Relaxed structures from a DFT study of CH3F adsorbed on Ru(0001), with a full layer of H in fcc hollows

They can include metastable forms and reference structures, such as a clean host or a free molecule. Learned potentials proposed many of the starting structures, and made any amorphous part.

A slab (CFH19Ru64), relaxed in r2SCAN+rVV10 with the first 32 atoms held:
85
Lattice="10.788 0 0 -5.394 9.3427 0 0 0 24" pbc="T T F"
Ru 0 1.557 5
Ru 2.697 1.557 5
Ru 5.394 1.557 5
Ru 8.091 1.557 5
Ru -1.349 3.893 5
Ru 1.349 3.893 5
Ru 4.045 3.893 5
Ru 6.743 3.893 5
Ru -2.697 6.229 5
Ru 0 6.229 5
Ru 2.697 6.229 5
Ru 5.394 6.229 5
Ru -4.045 8.564 5
Ru -1.349 8.564 5
Ru 1.349 8.564 5
Ru 4.045 8.564 5
Ru 1.349 0.779 7.126
Ru 4.045 0.779 7.126
Ru 6.743 0.779 7.126
Ru 9.44 0.779 7.126
Ru 0 3.114 7.126
Ru 2.697 3.114 7.126
Ru 5.394 3.114 7.126
Ru 8.091 3.114 7.126
Ru -1.349 5.45 7.126
Ru 1.349 5.45 7.126
Ru 4.045 5.45 7.126
Ru 6.743 5.45 7.126
Ru -2.697 7.786 7.126
Ru 0 7.786 7.126
Ru 2.697 7.786 7.126
Ru 5.394 7.786 7.126
Ru 0.006 1.554 9.234
Ru 2.702 1.554 9.235
Ru 5.399 1.555 9.231
Ru 8.096 1.555 9.232
Ru -1.344 3.89 9.231
Ru 1.354 3.89 9.233
Ru 4.051 3.89 9.232
Ru 6.748 3.89 9.233
Ru -2.692 6.226 9.231
Ru 0.005 6.225 9.232
Ru 2.702 6.226 9.232
Ru 5.4 6.225 9.23
Ru -4.04 8.562 9.234
Ru -1.343 8.561 9.232
Ru 1.354 8.562 9.232
Ru 4.051 8.561 9.232
Ru 1.356 0.776 11.336
Ru 4.054 0.775 11.337
Ru 6.75 0.775 11.336
Ru 9.448 0.775 11.337
Ru 0.008 3.109 11.338
Ru 2.704 3.109 11.338
Ru 5.401 3.109 11.337
Ru 8.1 3.109 11.337
Ru -1.341 5.445 11.336
Ru 1.357 5.446 11.337
Ru 4.053 5.445 11.336
Ru 6.751 5.445 11.337
Ru -2.688 7.782 11.336
Ru 0.008 7.781 11.337
Ru 2.704 7.781 11.337
Ru 5.401 7.782 11.338
H -1.334 2.327 12.375
H 1.359 2.35 12.369
H 4.052 2.326 12.375
H 6.754 2.33 12.373
H -2.687 4.665 12.373
H 0.01 4.667 12.372
H 2.708 4.667 12.373
H 5.405 4.665 12.373
H -4.035 7.005 12.37
H -1.338 7 12.373
H 1.359 7.002 12.373
H 4.058 7.002 12.374
H -2.669 9.33 12.363
H 0.011 9.337 12.373
H 2.706 9.337 12.372
H 5.386 9.324 12.367
F 1.295 0.724 14.646
H -4.607 8.109 14.731
H -2.859 8.476 14.825
C -3.857 8.788 15.14
H -3.922 8.821 16.228

A slab (CFH19Ru64), relaxed in r2SCAN+rVV10 with the first 32 atoms held:
85
Lattice="10.788 0 0 -5.394 9.3427 0 0 0 24" pbc="T T F"
Ru 0 1.557 5
Ru 2.697 1.557 5
Ru 5.394 1.557 5
Ru 8.091 1.557 5
Ru -1.349 3.893 5
Ru 1.349 3.893 5
Ru 4.045 3.893 5
Ru 6.743 3.893 5
Ru -2.697 6.229 5
Ru 0 6.229 5
Ru 2.697 6.229 5
Ru 5.394 6.229 5
Ru -4.045 8.564 5
Ru -1.349 8.564 5
Ru 1.349 8.564 5
Ru 4.045 8.564 5
Ru 1.349 0.779 7.126
Ru 4.045 0.779 7.126
Ru 6.743 0.779 7.126
Ru 9.44 0.779 7.126
Ru 0 3.114 7.126
Ru 2.697 3.114 7.126
Ru 5.394 3.114 7.126
Ru 8.091 3.114 7.126
Ru -1.349 5.45 7.126
Ru 1.349 5.45 7.126
Ru 4.045 5.45 7.126
Ru 6.743 5.45 7.126
Ru -2.697 7.786 7.126
Ru 0 7.786 7.126
Ru 2.697 7.786 7.126
Ru 5.394 7.786 7.126
Ru 0.006 1.554 9.234
Ru 2.702 1.554 9.234
Ru 5.399 1.555 9.231
Ru 8.096 1.555 9.232
Ru -1.344 3.89 9.23
Ru 1.354 3.89 9.232
Ru 4.051 3.89 9.23
Ru 6.748 3.89 9.234
Ru -2.692 6.226 9.232
Ru 0.005 6.225 9.232
Ru 2.702 6.226 9.232
Ru 5.4 6.226 9.231
Ru -4.04 8.562 9.234
Ru -1.343 8.562 9.233
Ru 1.354 8.562 9.232
Ru 4.05 8.561 9.233
Ru 1.356 0.772 11.336
Ru 4.053 0.773 11.338
Ru 6.75 0.775 11.336
Ru 9.448 0.774 11.338
Ru 0.006 3.11 11.337
Ru 2.705 3.111 11.336
Ru 5.402 3.11 11.337
Ru 8.1 3.109 11.337
Ru -1.342 5.445 11.336
Ru 1.356 5.446 11.337
Ru 4.054 5.445 11.336
Ru 6.75 5.447 11.337
Ru -2.69 7.782 11.338
Ru 0.008 7.781 11.337
Ru 2.704 7.781 11.337
Ru 5.403 7.782 11.338
H -1.333 2.329 12.377
H 4.054 2.327 12.371
H 6.753 2.331 12.373
H 1.357 2.351 12.357
H -2.687 4.666 12.373
H 0.01 4.665 12.373
H 2.707 4.665 12.374
H 5.405 4.665 12.373
H -4.035 7.006 12.375
H -1.338 7 12.372
H 1.359 7 12.374
H 4.056 7 12.372
H -2.667 9.328 12.37
H 0.009 9.337 12.373
H 2.706 9.337 12.373
H 5.387 9.326 12.37
F 1.401 0.815 14.64
H 2.992 2.062 14.736
H 1.383 2.821 14.911
C 1.996 1.956 15.169
H 2.06 1.841 16.252

A slab (CFH19Ru64), relaxed in rev-vdW-DF2 with the first 32 atoms held:
85
Lattice="10.8452 0 0 -5.4226 9.3922 0 0 0 24.1272" pbc="T T F"
Ru 0 1.565 5.027
Ru 2.711 1.565 5.027
Ru 5.423 1.565 5.027
Ru 8.134 1.565 5.027
Ru -1.356 3.914 5.027
Ru 1.356 3.914 5.027
Ru 4.066 3.914 5.027
Ru 6.779 3.914 5.027
Ru -2.711 6.262 5.027
Ru 0 6.262 5.027
Ru 2.711 6.262 5.027
Ru 5.423 6.262 5.027
Ru -4.066 8.609 5.027
Ru -1.356 8.609 5.027
Ru 1.356 8.609 5.027
Ru 4.066 8.609 5.027
Ru 1.356 0.783 7.164
Ru 4.066 0.783 7.164
Ru 6.779 0.783 7.164
Ru 9.49 0.783 7.164
Ru 0 3.131 7.164
Ru 2.711 3.131 7.164
Ru 5.423 3.131 7.164
Ru 8.134 3.131 7.164
Ru -1.356 5.479 7.164
Ru 1.356 5.479 7.164
Ru 4.066 5.479 7.164
Ru 6.779 5.479 7.164
Ru -2.711 7.827 7.164
Ru 0 7.827 7.164
Ru 2.711 7.827 7.164
Ru 5.423 7.827 7.164
Ru 0.006 1.562 9.281
Ru 2.716 1.562 9.282
Ru 5.428 1.563 9.28
Ru 8.139 1.563 9.28
Ru -1.351 3.911 9.279
Ru 1.361 3.911 9.28
Ru 4.072 3.91 9.28
Ru 6.783 3.911 9.282
Ru -2.707 6.259 9.28
Ru 0.005 6.259 9.281
Ru 2.716 6.259 9.281
Ru 5.428 6.258 9.28
Ru -4.062 8.607 9.282
Ru -1.35 8.607 9.281
Ru 1.361 8.607 9.281
Ru 4.072 8.607 9.281
Ru 1.364 0.778 11.394
Ru 4.073 0.779 11.396
Ru 6.785 0.779 11.396
Ru 9.497 0.778 11.395
Ru 0.008 3.127 11.395
Ru 2.719 3.127 11.396
Ru 5.429 3.127 11.396
Ru 8.141 3.127 11.396
Ru -1.349 5.475 11.395
Ru 1.363 5.475 11.396
Ru 4.074 5.475 11.395
Ru 6.785 5.476 11.396
Ru -2.705 7.824 11.397
Ru 0.007 7.823 11.396
Ru 2.718 7.823 11.396
Ru 5.43 7.823 11.396
H -1.344 2.341 12.438
H 4.072 2.342 12.442
H 6.788 2.344 12.441
H 1.365 2.356 12.435
H -2.702 4.69 12.441
H 0.009 4.689 12.441
H 2.721 4.691 12.44
H 5.432 4.691 12.44
H -4.059 7.043 12.442
H -1.346 7.038 12.44
H 1.366 7.039 12.441
H 4.077 7.039 12.44
H -2.692 9.381 12.44
H 0.01 9.387 12.44
H 2.722 9.388 12.441
H 5.42 9.38 12.435
F 1.292 0.819 14.854
H 10.105 0.96 14.919
H 0.167 2.517 14.928
C 0.145 1.485 15.307
H 0.15 1.476 16.405

A slab (CFH19Ru64), relaxed in vdW-DF2 with the first 32 atoms held:
85
Lattice="11.1785 0 0 -5.5893 9.6809 0 0 0 24.8688" pbc="T T F"
Ru 0 1.613 5.181
Ru 2.795 1.613 5.181
Ru 5.589 1.613 5.181
Ru 8.384 1.613 5.181
Ru -1.398 4.034 5.181
Ru 1.398 4.034 5.181
Ru 4.191 4.034 5.181
Ru 6.987 4.034 5.181
Ru -2.795 6.455 5.181
Ru 0 6.455 5.181
Ru 2.795 6.455 5.181
Ru 5.589 6.455 5.181
Ru -4.191 8.874 5.181
Ru -1.398 8.874 5.181
Ru 1.398 8.874 5.181
Ru 4.191 8.874 5.181
Ru 1.398 0.807 7.384
Ru 4.191 0.807 7.384
Ru 6.987 0.807 7.384
Ru 9.782 0.807 7.384
Ru 0 3.227 7.384
Ru 2.795 3.227 7.384
Ru 5.589 3.227 7.384
Ru 8.384 3.227 7.384
Ru -1.398 5.647 7.384
Ru 1.398 5.647 7.384
Ru 4.191 5.647 7.384
Ru 6.987 5.647 7.384
Ru -2.795 8.068 7.384
Ru 0 8.068 7.384
Ru 2.795 8.068 7.384
Ru 5.589 8.068 7.384
Ru 0.006 1.61 9.566
Ru 2.8 1.61 9.568
Ru 5.595 1.611 9.565
Ru 8.389 1.611 9.564
Ru -1.392 4.031 9.564
Ru 1.403 4.031 9.566
Ru 4.198 4.03 9.565
Ru 6.992 4.031 9.567
Ru -2.789 6.451 9.565
Ru 0.005 6.451 9.566
Ru 2.8 6.451 9.566
Ru 5.595 6.451 9.565
Ru -4.186 8.871 9.567
Ru -1.392 8.871 9.567
Ru 1.403 8.871 9.566
Ru 4.197 8.871 9.566
Ru 1.406 0.802 11.743
Ru 4.197 0.803 11.748
Ru 6.993 0.804 11.746
Ru 9.788 0.802 11.746
Ru 0.007 3.224 11.746
Ru 2.802 3.223 11.747
Ru 5.594 3.223 11.747
Ru 8.391 3.223 11.746
Ru -1.391 5.644 11.746
Ru 1.404 5.644 11.746
Ru 4.199 5.643 11.746
Ru 6.993 5.645 11.747
Ru -2.789 8.065 11.748
Ru 0.006 8.064 11.746
Ru 2.801 8.064 11.746
Ru 5.596 8.063 11.747
H -1.387 2.414 12.769
H 1.402 2.434 12.761
H 4.194 2.416 12.771
H 6.993 2.417 12.768
H -2.789 4.836 12.768
H 0.006 4.835 12.77
H 2.802 4.838 12.768
H 5.596 4.837 12.768
H -4.186 7.261 12.771
H -1.391 7.256 12.768
H 1.404 7.257 12.769
H 4.198 7.256 12.768
H -2.776 9.67 12.766
H 0.008 9.677 12.768
H 2.803 9.679 12.77
H 5.58 9.67 12.761
F 1.384 0.825 15.217
H 10.525 0.978 15.356
H 0.253 2.525 15.367
C 0.23 1.498 15.727
H 0.278 1.462 16.814
